Relaxed structures: InP0.6875Sb0.3125/AlAs0.125P0.375Sb0.5 on InP(001)

Each layer is strained to the substrate's lattice, and an alloy is one quasirandom cell.

Bulk AlAs0.125P0.375Sb0.5, strained in its (001) plane (16 Al, 2 As, 6 P and 8 Sb atoms), relaxed in r2SCAN+rVV10:
32
Lattice="8.3226 0 0 0 8.3226 0 0 0 11.5295" pbc="T T T"
Al 4.061 4.17 0.548
Al 0.124 4.341 0.682
Al 4.184 8.3 0.684
Al 8.28 8.175 0.817
As 2.14 4.222 2.079
Sb 6.21 4.195 2.097
As 2.118 8.278 2.07
P 6.187 8.251 2.061
Al 2.094 2.081 3.35
Al 6.236 1.882 3.431
Al 2.228 6.262 3.51
Al 6.072 6.406 3.587
Sb 0.038 2.011 4.985
Sb 4.131 2.043 4.998
Sb 0.021 6.294 4.988
P 4.115 6.318 4.973
Al 4.156 4.352 6.325
Al 8.311 4.153 6.498
Al 4.01 8.166 6.5
Al 0.189 8.309 6.672
Sb 2.133 4.194 8.008
Sb 6.175 4.218 8.01
P 2.157 8.258 8.029
Sb 6.207 8.278 7.993
Al 2.248 1.91 9.384
Al 6.048 2.075 9.517
Al 2.1 6.383 9.531
Al 6.24 6.26 9.666
P 4.109 2.028 10.888
Sb 0.024 2.052 10.856
P 0.041 6.305 10.865
P 4.132 6.283 10.871

A superlattice of the two layers (24 Al, 4 As, 24 In, 26 P and 18 Sb atoms), relaxed in r2SCAN:
96
Lattice="8.3226 0 0 0 8.3226 0 0 0 36.1771" pbc="T T T"
In 4.016 8.213 0.721
In 4.177 4.271 0.858
In 0.169 8.311 0.861
In 8.295 4.189 0.986
P 2.111 4.197 2.405
P 2.138 8.295 2.416
Sb 6.212 8.304 2.387
P 6.202 4.21 2.456
In 2.114 2.076 3.863
In 2.105 6.257 3.942
In 6.209 2.195 4.017
In 6.224 6.158 4.101
P 0.046 2.075 5.391
P 4.111 2.078 5.461
P 0.052 6.259 5.468
P 4.115 6.257 5.545
In 0.114 4.146 6.869
In 4.029 4.128 6.947
In 0.015 0.026 6.964
In 4.155 0.048 7.036
P 2.055 0.04 8.523
P 6.277 0.079 8.51
P 2.04 4.113 8.499
Sb 6.264 4.138 8.556
In 2.07 6.212 9.912
In 1.986 2.103 10.073
In 6.229 6.424 10.088
In 6.396 1.958 10.255
P 0.088 2.104 11.804
Sb 4.129 2.084 11.818
Sb 0.051 6.224 11.787
Sb 4.091 6.205 11.805
In 0.162 0.126 13.381
In 0.01 4.043 13.509
In 3.965 8.305 13.556
In 4.177 4.14 13.667
Sb 6.276 0.016 15.039
P 2.007 0.026 15.121
P 2.048 4.127 15.097
P 6.294 4.114 15.096
In 2.059 2.069 16.636
In 2.04 6.243 16.565
In 6.26 2.173 16.744
In 6.279 6.119 16.667
P 4.133 6.232 18.083
P 0.028 2.08 18.231
P 4.13 2.079 18.156
P 0.028 6.229 18.162
Al 4.067 4.172 19.345
Al 0.101 4.186 19.425
Al 4.189 8.301 19.385
Al 8.287 8.284 19.456
As 2.117 4.195 20.827
As 2.107 8.289 20.76
P 6.206 8.274 20.754
Sb 6.215 4.181 20.874
Al 2.102 2.063 22.097
Al 6.225 1.868 22.184
Al 2.197 6.266 22.22
Al 6.098 6.427 22.303
Sb 0.037 2.002 23.73
Sb 0.02 6.303 23.741
P 4.113 6.324 23.676
Sb 4.129 2.033 23.757
Al 4.156 4.363 25.06
Al 8.307 4.15 25.243
Al 4.007 8.151 25.242
Al 0.189 8.313 25.429
Sb 6.202 8.273 26.744
Sb 2.133 4.196 26.757
Sb 6.17 4.219 26.766
P 2.158 8.253 26.78
Al 2.249 1.905 28.14
Al 6.044 2.067 28.274
Al 2.098 6.386 28.291
Al 6.238 6.265 28.427
Sb 0.023 2.038 29.622
P 0.04 6.315 29.634
P 4.128 6.292 29.639
P 4.105 2.016 29.651
Al 4.057 4.167 30.827
Al 0.124 4.34 30.962
Al 4.177 8.298 31.011
Al 8.283 8.17 31.146
As 2.139 4.225 32.358
Sb 6.206 4.193 32.364
P 6.183 8.242 32.406
As 2.118 8.272 32.433
Al 6.247 1.91 33.737
Al 2.075 2.118 33.672
Al 2.245 6.217 33.856
Al 6.051 6.359 33.915
Sb 0.023 2.109 35.303
Sb 4.138 2.109 35.279
Sb 0.009 6.219 35.279
P 4.125 6.22 35.32
